Relaxed crystal structures

Dy2Te4O11 (C2/c), relaxed in HSE06:
{"group": "C2/c", "cell": {"a": 12.371, "b": 5.126, "c": 16.254, "beta": 104.67}, "sites": [["Dy", "8f", 0.1186, 0.2515, 0.0372], ["Te", "8f", 0.1193, 0.2159, 0.6966], ["Te", "8f", 0.1314, 0.218, 0.3764], ["O", "4e", 0, 0.6601, 0.25], ["O", "8f", 0.0235, 0.0779, 0.5964], ["O", "8f", 0.0708, 0.3913, 0.4551], ["O", "8f", 0.1454, 0.4509, 0.1653], ["O", "8f", 0.2079, 0.0443, 0.9477], ["O", "8f", 0.245, 0.0654, 0.6245]]}

Al2Te2O5(TeO3)2 (P1), relaxed in HSE06:
{"group": "P1", "cell": {"a": 5.207, "b": 6.706, "c": 9.341, "alpha": 98.9, "beta": 99.93, "gamma": 83.16}, "sites": [["Al", "1a", 0, 0, 0], ["Al", "1a", 0.5508, 0.5448, 0.3727], ["Te", "1a", 0.4418, 0.3332, 0.0269], ["Te", "1a", 0.9568, 0.8392, 0.3219], ["Te", "1a", 0.7944, 0.2901, 0.6559], ["Te", "1a", 0.577, 0.8145, 0.7047], ["O", "1a", 0.2903, 0.0875, -0.0289], ["O", "1a", 0.785, 0.2172, 1.0333], ["O", "1a", 1.0577, 0.8484, 0.1408], ["O", "1a", -0.1121, 0.8558, 0.8324], ["O", "1a", 0.403, 0.3641, 0.2197], ["O", "1a", 0.7321, 0.6387, 0.2534], ["O", "1a", 0.2483, 0.6902, 0.4069], ["O", "1a", 0.675, 0.3274, 0.4647], ["O", "1a", 0.5481, 0.1138, 0.667], ["O", "1a", 0.7285, 0.7215, 0.5377], ["O", "1a", 0.6185, 0.5142, 0.7535]]}

Bi2Te4O11 (C2/c), relaxed in HSE06:
{"group": "C2/c", "cell": {"a": 12.675, "b": 5.111, "c": 17.321, "beta": 101.42}, "sites": [["Bi", "8f", 0.1251, 0.261, 0.0464], ["Te", "8f", 0.1151, 0.2125, 0.6987], ["Te", "8f", 0.1399, 0.2182, 0.3805], ["O", "4e", 0, 0.6512, 0.25], ["O", "8f", 0.0225, 0.069, 0.6129], ["O", "8f", 0.078, 0.3851, 0.4556], ["O", "8f", 0.1427, 0.4551, 0.1648], ["O", "8f", 0.2121, 0.044, 0.9468], ["O", "8f", 0.2392, 0.0626, 0.6221]]}

Al2Te2O5(TeO3)2 (Pc), relaxed in HSE06:
{"group": "Pc", "cell": {"a": 6.911, "b": 7.521, "c": 9.563, "beta": 99.92}, "sites": [["Al", "2a", 0.1823, 0.7537, 0.6137], ["Al", "2a", 0.8181, 0.7493, 0.3857], ["Te", "2a", 0.1856, 0.4019, 0.4099], ["Te", "2a", 0.842, 0.1158, 0.5804], ["Te", "2a", 0.3568, 0.8925, 0.3241], ["Te", "2a", 0.6461, 0.6096, 0.6788], ["O", "2a", 0.046, 0.2493, 0.517], ["O", "2a", 0.0324, 0.3743, 0.2328], ["O", "2a", 0.9631, 0.1193, 0.7675], ["O", "2a", 0.0589, 0.3844, 0.9504], ["O", "2a", 0.945, 0.1111, 0.0476], ["O", "2a", 0.2925, 0.8697, 0.7838], ["O", "2a", 0.7113, 0.6278, 0.2181], ["O", "2a", 0.333, 0.8958, 0.5146], ["O", "2a", 0.6734, 0.6046, 0.4891], ["O", "2a", 0.3724, 0.4306, 0.1487], ["O", "2a", 0.6287, 0.0692, 0.8535]]}
